Relaxed structures from a DFT study of interstitial vanadium inside the layer in free-standing monolayer 2H-MoS2

They can include metastable forms and reference structures, such as a clean host or a free molecule. Learned potentials proposed many of the starting structures, and made any amorphous part.

A slab (Mo36S72V, charge -1), relaxed in rev-vdW-DF2:
109
Lattice="19.0201 0 0 -9.5101 16.4719 0 0 0 19" pbc="T T F"
S -0.002 2.185 7.744
S -7.619 15.378 7.74
S 7.621 15.382 7.745
S 3.171 1.832 7.975
S 6.349 1.832 7.962
S 9.511 1.831 7.969
S 12.671 1.832 7.965
S 15.846 1.833 7.977
S -1.608 4.647 7.96
S 1.608 4.647 7.959
S 4.761 4.584 7.964
S 7.927 4.577 7.969
S 11.093 4.577 7.969
S 14.259 4.583 7.965
S -3.171 7.341 7.964
S 3.172 7.342 7.965
S 6.34 7.321 7.97
S 9.51 7.318 7.969
S 12.68 7.32 7.97
S 0.001 7.352 7.961
S -4.738 10.053 7.963
S -1.578 10.069 7.966
S 1.58 10.07 7.967
S 4.739 10.055 7.966
S 7.921 10.057 7.965
S 11.098 10.057 7.963
S -6.29 12.755 7.956
S -3.142 12.796 7.957
S 0.002 12.804 7.965
S 3.145 12.796 7.961
S 6.291 12.757 7.96
S 9.509 12.808 7.976
S -4.682 15.541 7.956
S -1.565 15.548 7.962
S 1.568 15.548 7.964
S 4.684 15.542 7.961
Mo 0.003 0.001 8.44
Mo 4.76 2.748 9.524
Mo 7.927 2.747 9.534
Mo 11.092 2.747 9.536
Mo 14.259 2.749 9.527
Mo -1.582 2.813 9.511
Mo 1.58 2.813 9.51
Mo -3.182 5.522 9.533
Mo 0 5.536 9.529
Mo 3.182 5.522 9.533
Mo 6.343 5.492 9.536
Mo 9.51 5.491 9.537
Mo 12.677 5.492 9.536
Mo -4.752 8.238 9.537
Mo -1.583 8.25 9.538
Mo 4.753 8.238 9.539
Mo 7.925 8.233 9.536
Mo 11.095 8.233 9.535
Mo 1.584 8.25 9.539
Mo -6.318 10.955 9.53
Mo -3.157 10.976 9.535
Mo 0.001 10.981 9.539
Mo 3.158 10.976 9.539
Mo 6.32 10.956 9.533
Mo 9.511 10.975 9.526
Mo -7.864 13.696 9.508
Mo -4.715 13.704 9.525
Mo -1.573 13.719 9.535
Mo 1.575 13.719 9.537
Mo 4.717 13.704 9.53
Mo 7.866 13.697 9.511
Mo -6.284 16.433 9.507
Mo 6.285 16.436 9.511
Mo -3.137 16.467 9.529
Mo 0 16.469 9.536
Mo 3.138 16.467 9.533
V 0.004 0.001 10.538
S 3.158 1.822 11.052
S 6.34 1.831 11.097
S 9.509 1.831 11.103
S 12.679 1.832 11.1
S 15.862 1.824 11.056
S -1.601 4.623 11.09
S 1.601 4.622 11.089
S 4.756 4.574 11.098
S 7.925 4.575 11.103
S 11.094 4.576 11.104
S 14.264 4.576 11.1
S -3.171 7.336 11.108
S 0 7.342 11.11
S 3.171 7.335 11.109
S 6.342 7.32 11.104
S 9.51 7.32 11.104
S 12.679 7.321 11.104
S -4.743 10.059 11.107
S -1.581 10.07 11.11
S 1.581 10.069 11.112
S 4.744 10.059 11.109
S 7.927 10.065 11.099
S 11.095 10.066 11.098
S -6.306 12.774 11.086
S -3.152 12.801 11.107
S 0 12.807 11.11
S 3.152 12.802 11.11
S 6.309 12.775 11.09
S 9.512 12.825 11.054
S -4.705 15.547 11.085
S 4.707 15.548 11.089
S -1.573 15.551 11.106
S 1.572 15.551 11.108
S 0 2.116 11.26
S -7.676 15.412 11.258
S 7.681 15.416 11.259
